Relaxed crystal structures

W2SiS6 (P2), relaxed in r2SCAN+rVV10:
{"group": "P2", "cell": {"a": 6.319, "b": 5.506, "c": 11.904, "beta": 97.56}, "sites": [["W", "1a", 0, 0, 0], ["W", "1c", 0.5, -0.0006, 0], ["W", "2e", 0.2499, 0.4997, -0.0005], ["S", "2e", 0.0333, 0.3333, 0.1325], ["S", "2e", 0.532, 0.3321, 0.1324], ["S", "2e", 0.283, 0.8319, 0.1322], ["S", "2e", 0.783, 0.8335, 0.1327], ["Si", "1b", 0, 0.2804, 0.5], ["Si", "1b", 0, 0.7804, 0.5], ["S", "2e", 0.162, 0.0304, 0.4045], ["S", "2e", 0.791, 0.5304, 0.4042]]}

Li2W5S12 (P2), relaxed in r2SCAN+rVV10:
{"group": "P2", "cell": {"a": 6.28, "b": 5.564, "c": 11.931, "beta": 88.69}, "sites": [["W", "1a", 0, -0.0003, 0], ["W", "1c", 0.5, 0, 0], ["W", "2e", 0.25, 0.4996, -0.0001], ["S", "2e", -0.0056, 0.3317, 0.1308], ["S", "2e", 0.4944, 0.3322, 0.131], ["S", "2e", 0.2443, 0.8311, 0.1306], ["S", "2e", 0.7442, 0.8324, 0.1308], ["W", "1b", 0, 0.3386, 0.5], ["Li", "1b", 0, 0.8386, 0.5], ["Li", "1d", 0.5, 0.3373, 0.5], ["S", "2e", 0.2121, 0.1157, 0.3945], ["S", "2e", 0.7957, 0.5615, 0.3953]]}

K2W7S16 (Pc), relaxed in r2SCAN+rVV10:
{"group": "Pc", "cell": {"a": 12.192, "b": 9.492, "c": 10.967, "beta": 81.48}, "sites": [["W", "2a", 0, 0.0004, 0], ["W", "2a", 0.0008, 0.334, -0.0005], ["W", "2a", 0.0019, 0.6672, -0.0005], ["W", "2a", 0.0014, 0.1669, 0.2498], ["W", "2a", 0.0024, 0.4996, 0.2492], ["W", "2a", 0.0005, 0.8334, 0.2499], ["S", "2a", 0.1307, 0.0001, 0.1449], ["S", "2a", 0.1314, 0.3331, 0.144], ["S", "2a", 0.1316, 0.6673, 0.145], ["S", "2a", 0.1305, 0.1653, 0.3954], ["S", "2a", 0.1316, 0.4997, 0.3949], ["S", "2a", 0.13, 0.8333, 0.3953], ["S", "2a", 0.8708, 0.0004, 0.1883], ["S", "2a", 0.8719, 0.3336, 0.1881], ["S", "2a", 0.8717, 0.666, 0.1875], ["S", "2a", 0.871, 0.1669, 0.4377], ["S", "2a", 0.8727, 0.4984, 0.4364], ["S", "2a", 0.8704, 0.8327, 0.4379], ["W", "2a", 0.4815, 0.2528, 0.0571], ["S", "2a", 0.3827, 0.2594, 0.2411], ["S", "2a", 0.3888, 0.3504, 0.9224], ["S", "2a", 0.6321, 0.377, 0.0633], ["S", "2a", 0.5231, 0.033, 0.0042], ["K", "2a", 0.5773, 0.414, 0.3536], ["K", "2a", 0.3959, 0.9311, 0.2679]]}

CsW3S7 (C2), relaxed in r2SCAN+rVV10:
{"group": "C2", "cell": {"a": 15.63, "b": 5.509, "c": 12.199, "beta": 86.11}, "sites": [["W", "2a", 0, 0, 0], ["W", "4c", 0.1996, -0.0015, 0.0001], ["W", "4c", 0.4007, -0.0009, 0.0003], ["S", "4c", 0.9934, 0.331, 0.1298], ["S", "4c", 0.1927, 0.3314, 0.1281], ["S", "4c", 0.3936, 0.3315, 0.1293], ["S", "4c", 0.5929, 0.3306, 0.1289], ["S", "4c", 0.7933, 0.3328, 0.1285], ["W", "2b", 0, 0.3202, 0.5], ["S", "4c", 0.0861, 0.0947, 0.3928], ["S", "4c", 0.9176, 0.5414, 0.3993], ["Cs", "4c", 0.2654, 0.5355, 0.3849]]}

Ag2W5S12 (P2), relaxed in r2SCAN+rVV10:
{"group": "P2", "cell": {"a": 6.252, "b": 5.577, "c": 11.959, "beta": 89.37}, "sites": [["W", "1a", 0, 0, 0], ["W", "1c", 0.5, 0.0003, 0], ["W", "2e", 0.25, 0.4998, -0.0001], ["S", "2e", 0.9972, 0.3317, 0.1305], ["S", "2e", 0.4973, 0.3321, 0.1308], ["S", "2e", 0.2472, 0.8309, 0.1304], ["S", "2e", 0.7472, 0.8324, 0.1305], ["W", "1b", 0, 0.334, 0.5], ["Ag", "1b", 0, 0.834, 0.5], ["Ag", "1d", 0.5, 0.3329, 0.5], ["S", "2e", 0.2105, 0.1209, 0.3846], ["S", "2e", 0.7937, 0.547, 0.385]]}

Ag2WS4 (I-42m), no spin, relaxed in r2SCAN+rVV10:
{"group": "I-42m", "cell": {"a": 5.911, "c": 9.598}, "sites": [["W", "2a", 0, 0, 0], ["Ag", "4c", 0, 0.5, 0], ["S", "8i", 0.2115, 0.2115, 0.1428]]}

CsWS3 (Immm), relaxed in r2SCAN+rVV10:
{"group": "Immm", "cell": {"a": 9.708, "b": 7.282, "c": 8.748}, "sites": [["W", "4e", 0.1446, 0, 0], ["S", "4i", 0, 0, 0.2082], ["S", "8n", 0.2661, 0.2506, 0], ["Cs", "4j", 0.5, 0, 0.262]]}

CsWS3 (C2/m), relaxed in r2SCAN+rVV10:
{"group": "C2/m", "cell": {"a": 12.034, "b": 7.522, "c": 6.361, "beta": 90.72}, "sites": [["W", "4i", 0.0481, 0, 0.2094], ["S", "4i", 0.2279, 0, 0.2053], ["S", "4g", 0, 0.2416, 0], ["S", "4h", 0, 0.1938, 0.5], ["Cs", "4i", 0.6951, 0, 0.294]]}

KWS3 (P-1), no spin, relaxed in r2SCAN+rVV10:
{"group": "P-1", "cell": {"a": 6.615, "b": 6.364, "c": 6.219, "alpha": 94.29, "beta": 90.49, "gamma": 74.6}, "sites": [["W", "2i", 0.0343, 0.0789, 0.2133], ["S", "2i", 0.1505, 0.3662, 0.2233], ["S", "2i", 0.7297, 0.1747, 0.0123], ["S", "2i", 0.7801, 0.1308, 0.5023], ["K", "2i", 0.6764, 0.6743, 0.285]]}

NaWS3 (P-1), relaxed in r2SCAN+rVV10:
{"group": "P-1", "cell": {"a": 6.264, "b": 6.126, "c": 6.25, "alpha": 95.68, "beta": 94.72, "gamma": 70.87}, "sites": [["W", "2i", 0.024, 0.0839, 0.2156], ["S", "2i", 0.12, 0.3932, 0.2343], ["S", "2i", 0.7004, 0.1818, -0.0146], ["S", "2i", 0.7526, 0.115, 0.4782], ["Na", "2i", 0.669, 0.6699, 0.3341]]}
